Relaxed surfaces of RuTa4Nb4 (R3)

Miller indices refer to the conventional cell with roughly a = 8.0 Å, c = 8.4 Å. A slab's termination, or an adsorbate's site, needn't be the most stable one. Unless it was free, the lattice is the bulk crystal's, which may come from another functional.

A (10-10) slab (20 Nb, 5 Ru and 20 Ta atoms), relaxed in r2SCAN+rVV10 with the first 9 atoms held:
45
Lattice="7.9887 0 0 0 8.4431 0 0 0 24.2082" pbc="T T F"
Ta 1.366 0.94 12.082
Nb 6.688 1.9 12.136
Nb 3.994 2.753 12.105
Ta 1.333 3.754 12.146
Nb 6.669 4.714 12.062
Ta 3.994 5.628 12.105
Ta 1.295 6.568 12.086
Nb 6.615 7.528 12.115
Ru 3.994 8.43 12.105
Nb 6.627 1.876 7.528
Ta 1.366 3.756 7.521
Nb 3.95 5.527 7.528
Nb 6.652 7.485 7.491
Ta 1.308 0.957 7.557
Nb 6.705 4.726 7.553
Ta 1.309 6.573 7.562
Ta 3.994 8.432 7.584
Ru 3.981 2.779 7.746
Ta 5.35 0.904 9.84
Nb 2.663 1.887 9.775
Ta 7.977 2.825 9.785
Ta 5.297 3.734 9.773
Nb 2.606 4.735 9.803
Ru 7.983 5.617 9.79
Ta 5.351 6.539 9.757
Nb 2.695 7.522 9.824
Nb 0.003 8.385 9.794
Ta 7.981 0.029 14.419
Ta 5.293 0.925 14.409
Nb 2.641 1.905 14.424
Ru 0.006 2.812 14.419
Ta 5.395 3.719 14.394
Nb 2.682 4.716 14.43
Nb 7.987 5.591 14.42
Nb 2.662 7.552 14.373
Ta 5.338 6.56 14.455
Ru 3.985 5.583 16.461
Ta 4.022 2.84 16.635
Ta 1.298 3.752 16.633
Ta 1.351 6.595 16.63
Ta 1.364 0.98 16.701
Nb 6.7 1.91 16.68
Nb 6.649 4.685 16.704
Nb 6.672 7.546 16.694
Nb 3.967 8.379 16.673

A (11-23) slab (20 Nb, 5 Ru and 20 Ta atoms), relaxed in r2SCAN+rVV10 with the first 9 atoms held:
45
Lattice="5.4031 0 0 0.5027 12.5132 0 0 0 24.1962" pbc="T T F"
Ta 3.889 0.669 12.095
Ta 0.964 2.095 12.095
Nb 3.435 3.467 12.051
Ta 0.458 4.909 12.114
Nb 2.964 6.252 12.145
Nb 5.386 7.705 12.083
Ta 2.478 9.052 12.073
Ru 4.907 10.434 12.106
Nb 1.906 11.816 12.094
Nb 3.94 0.728 7.471
Nb 3.44 3.476 7.53
Nb 0.441 4.917 7.501
Nb 2.367 9.03 7.529
Ta 0.923 2.129 7.558
Ta 2.992 6.267 7.551
Ta 4.902 10.385 7.564
Ta 1.973 11.838 7.578
Ru 5.375 7.639 7.748
Nb 5.376 0.063 9.773
Ta 2.485 1.41 9.754
Ru 4.904 2.788 9.796
Nb 1.892 4.159 9.769
Ta 4.379 5.497 9.795
Ta 1.446 6.948 9.793
Nb 3.91 8.343 9.757
Ta 0.97 9.785 9.821
Nb 3.463 11.126 9.833
Nb 3.425 11.098 14.345
Ta 5.359 0.037 14.424
Nb 2.453 1.404 14.435
Nb 4.894 2.867 14.378
Ta 1.992 4.199 14.397
Ru 4.411 5.572 14.408
Nb 1.419 6.954 14.4
Ta 3.907 8.309 14.416
Ta 0.961 9.738 14.399
Ru 3.894 0.73 16.463
Ta 0.451 4.896 16.618
Nb 4.851 10.471 16.642
Ta 2.001 11.84 16.593
Nb 0.897 2.144 16.654
Ta 3.416 3.431 16.662
Nb 2.959 6.252 16.66
Ta 5.405 7.672 16.659
Nb 2.459 9.028 16.697

A (11-20) slab (12 Nb, 3 Ru and 12 Ta atoms), relaxed in r2SCAN+rVV10 with the first 9 atoms held:
27
Lattice="5.4031 0 0 -1.0053 7.2073 0 0 0 25.5824" pbc="T T F"
Nb 3.466 1.253 11.444
Ru -0.496 3.615 11.444
Ta 0.964 6.007 11.444
Ta 0.96 1.61 12.739
Ta 2.478 3.981 12.778
Ta 3.889 6.417 12.811
Nb 3.938 1.966 14.138
Nb -0.017 4.379 14.065
Nb 1.404 6.809 14.119
Ta 1.562 2.51 7.607
Nb 3.048 4.976 7.58
Ru 0.071 0.117 7.768
Ta 0.466 5.233 8.707
Ta 3.017 0.385 8.758
Ta 4.395 2.818 8.763
Nb 0.511 0.8 10.077
Nb 1.93 3.22 10.111
Nb 3.436 5.574 10.153
Nb 2.935 4.842 15.443
Ru -1.001 7.204 15.405
Ta 1.468 2.408 15.453
Ta 2.964 0.398 16.82
Ta 4.426 2.817 16.809
Ta 0.429 5.237 16.786
Nb 0.375 0.549 17.82
Nb 1.894 3.137 17.999
Nb 3.183 5.312 18.082

A (10-11) slab (12 Nb, 3 Ru and 12 Ta atoms), relaxed in r2SCAN+rVV10 with the first 11 atoms held:
27
Lattice="5.4031 0 0 -0.5027 5.3797 0 0 0 30.3328" pbc="T T F"
Ta 0.458 2.531 12.18
Ru 4.405 4.835 12.801
Nb 3.435 1.731 13.381
Ta 1.975 4.091 13.966
Ta 0.964 1.058 14.577
Nb 4.884 3.402 15.124
Ta 3.889 0.318 15.797
Nb 2.461 2.702 16.399
Nb 0.901 4.989 16.965
Ta -0.045 1.979 17.531
Ru 3.902 4.284 18.153
Ru 5.272 0.022 7.769
Nb 4.02 2.215 8.075
Ta 2.516 4.656 8.596
Ta 1.463 1.602 9.177
Nb -0.031 3.958 9.769
Ta 4.383 0.884 10.469
Nb 2.952 3.238 11.014
Nb 1.907 0.139 11.605
Nb 2.91 1.182 18.739
Ta 1.473 3.555 19.341
Ta 0.438 0.489 19.935
Nb 4.363 2.839 20.463
Ta 2.85 5.174 21.178
Nb 1.904 2.135 21.776
Nb 0.307 4.447 22.27
Ta 4.873 1.462 22.658

A (01-12) slab (12 Nb, 3 Ru and 12 Ta atoms), relaxed in r2SCAN+rVV10 with the first 9 atoms held:
27
Lattice="5.4031 0 0 0 7.9887 0 0 0 25.3542" pbc="T T F"
Ta 4.855 6.694 11.054
Nb 2.43 5.295 11.409
Ta 5.361 3.994 11.846
Ta 2.884 2.628 12.257
Nb 0.398 1.319 12.649
Ru 3.399 0 13.058
Ta 0.97 6.655 13.425
Nb 3.878 5.369 13.822
Nb 1.456 3.994 14.301
Ta 5.239 2.802 7.737
Nb 2.94 1.364 7.93
Ta 0.441 0.058 8.321
Ta 3.45 6.59 8.666
Nb 0.963 5.345 8.99
Ru 3.92 4.02 9.524
Ta 1.456 2.683 9.815
Nb 4.354 1.336 10.231
Nb 1.955 7.955 10.667
Ta 4.37 2.7 14.666
Nb 1.937 1.253 14.989
Ta 4.871 7.966 15.41
Ta 2.386 6.559 15.971
Nb 5.242 5.29 16.307
Ru 2.866 3.895 16.472
Ta 0.516 2.613 16.971
Nb 3.369 1.353 17.288
Nb 0.889 0.062 17.686

A (0001) slab (16 Nb, 4 Ru and 16 Ta atoms), relaxed in r2SCAN+rVV10 with the first 12 atoms held:
36
Lattice="7.9887 0 0 3.9944 6.9184 0 0 0 25.1976" pbc="T T F"
Ta 0 0 11.205
Ru 7.989 4.612 11.217
Nb 3.994 2.306 11.265
Nb 6.688 2.338 12.119
Nb 10.609 4.623 12.119
Nb 6.669 6.876 12.119
Ta 5.328 0.041 13.079
Ta 1.366 2.284 13.079
Ta 5.289 4.593 13.079
Ru 3.994 2.306 14.032
Ta 7.989 4.612 14.019
Nb 0 0 14.08
Ta 5.518 0.016 7.712
Ta 1.249 2.131 7.712
Ta 5.216 4.771 7.712
Ta 3.994 2.306 8.42
Nb 7.989 4.612 8.409
Ru 0 0 8.602
Nb 6.649 2.336 9.2
Nb 10.63 4.591 9.2
Nb 6.687 6.91 9.2
Ta 9.31 2.325 10.306
Ta 5.347 4.612 10.306
Ta 9.309 6.9 10.306
Nb 2.668 0.021 14.895
Nb 6.637 2.301 14.895
Nb 2.678 4.597 14.895
Ta 9.305 2.34 15.98
Ta 5.362 4.609 15.98
Ta 9.299 6.888 15.98
Ru 0 0 16.626
Ta 3.994 2.306 16.728
Nb 7.989 4.612 16.856
Nb 2.519 0.027 17.476
Nb 6.706 2.168 17.476
Nb 2.758 4.724 17.476

A (21-31) slab (20 Nb, 5 Ru and 20 Ta atoms), relaxed in r2SCAN+rVV10 with the first 15 atoms held:
45
Lattice="5.4031 0 0 -1.508 11.5253 0 0 0 27.1299" pbc="T T F"
Ta -0.045 6.438 11.588
Ta -0.042 11.011 11.897
Nb 1.404 4.076 12.186
Ta 1.472 8.649 12.446
Nb 2.964 1.787 12.747
Nb 2.933 6.287 13.023
Ta 2.884 10.922 13.321
Ru 4.405 4.002 13.566
Nb -1.022 8.576 13.791
Ta 0.458 1.673 14.086
Ta 0.461 6.246 14.395
Nb 0.398 10.836 14.684
Ta 1.975 3.884 14.944
Nb 1.958 8.548 15.245
Nb 3.435 1.522 15.521
Ta 2.049 6.575 7.744
Nb 2.04 11.25 8.033
Nb 3.531 4.221 8.145
Ta 3.553 8.896 8.437
Ru 4.907 1.967 8.812
Nb -0.528 6.542 8.824
Ta -0.562 11.236 9.114
Ta 0.95 4.24 9.343
Nb 0.97 8.823 9.553
Ta 2.515 1.907 9.867
Nb 2.468 6.508 10.28
Nb 2.435 11.037 10.56
Ta 3.893 4.166 10.846
Ru 3.91 8.76 11.055
Nb -0.007 1.828 11.295
Ta 3.393 6.151 15.833
Ru 3.394 10.772 16.071
Nb 4.886 3.796 16.27
Ta -0.54 8.476 16.539
Ta 0.937 1.48 16.866
Nb 0.88 6.064 17.256
Ta 0.916 10.66 17.579
Nb 2.463 3.763 17.808
Nb 2.473 8.27 18.02
Ta 3.902 1.433 18.287
Ru 3.942 6.017 18.324
Nb 3.726 10.589 18.745
Ta -0.125 3.722 18.931
Ta -0.117 8.284 19.09
Nb 1.296 1.27 19.442

A (41-53) slab (32 Nb, 8 Ru and 32 Ta atoms), relaxed in r2SCAN+rVV10 with the first 36 atoms held:
72
Lattice="5.4031 0 0 -2.5133 21.6392 0 0 0 24.2971" pbc="T T F"
Ta 1.975 5.577 10.149
Nb -1.022 10.408 10.111
Ta -1.553 20.051 10.135
Ru 4.907 0.798 10.167
Nb 3.435 3.146 10.166
Ta 0.461 8.002 10.161
Ta 2.884 12.8 10.195
Nb 1.456 15.258 10.189
Nb -0.104 17.614 10.172
Nb -0.52 5.196 11.441
Ta 2.478 0.365 11.48
Ta 0.964 2.79 11.491
Ta 3.387 7.587 11.526
Nb 1.958 10.046 11.52
Nb 0.398 12.402 11.502
Ta -1.05 14.838 11.465
Ru 2.897 17.225 11.497
Nb 1.425 19.572 11.496
Nb 0.901 7.189 12.832
Ta -0.548 9.626 12.795
Ru 3.399 12.012 12.828
Nb 1.927 14.36 12.827
Ta 0.467 16.791 12.81
Ta -1.047 19.216 12.822
Nb 2.873 21.622 12.772
Ta 3.889 2.375 12.856
Nb 2.461 4.833 12.85
Ta -0.045 4.413 14.126
Ta 0.97 11.579 14.141
Nb 3.376 16.41 14.102
Nb 1.404 1.976 14.163
Ru 3.902 6.799 14.158
Nb 2.43 9.147 14.157
Ta -0.544 14.003 14.152
Ta 1.879 18.801 14.186
Nb 0.45 21.26 14.181
Ta -0.022 8.801 7.621
Nb 2.481 13.469 7.587
Ta 1.057 15.824 7.612
Nb -1.963 20.687 7.575
Ta 4.561 1.434 7.721
Nb 3.125 3.949 7.725
Nb 1.218 6.298 7.661
Ta -0.458 18.296 7.689
Ru 3.954 11.109 7.807
Nb -1.535 15.629 8.742
Nb 1.96 1.221 8.771
Ta 0.505 3.618 8.785
Nb 2.884 8.315 8.77
Ta 1.507 10.828 8.763
Ta -0.069 13.2 8.776
Ta 2.344 18.059 8.791
Nb 0.912 20.495 8.818
Ru 4.415 6.022 8.918
Ru 4.395 1.581 15.431
Nb 2.909 3.961 15.533
Ta 1.451 6.336 15.531
Ta -0.028 8.747 15.529
Nb 3.904 11.162 15.473
Ta 2.387 13.572 15.55
Nb -0.629 18.38 15.528
Ta -2.023 20.895 15.519
Nb 0.975 16.05 15.58
Ru 2.381 18.109 16.497
Ta 2.114 1.31 16.647
Ta 0.329 3.625 16.598
Nb 4.27 6.182 16.601
Ta 2.731 8.536 16.716
Nb 1.414 10.938 16.694
Nb -0.261 13.313 16.73
Ta -1.606 15.717 16.664
Nb 0.843 20.467 16.684
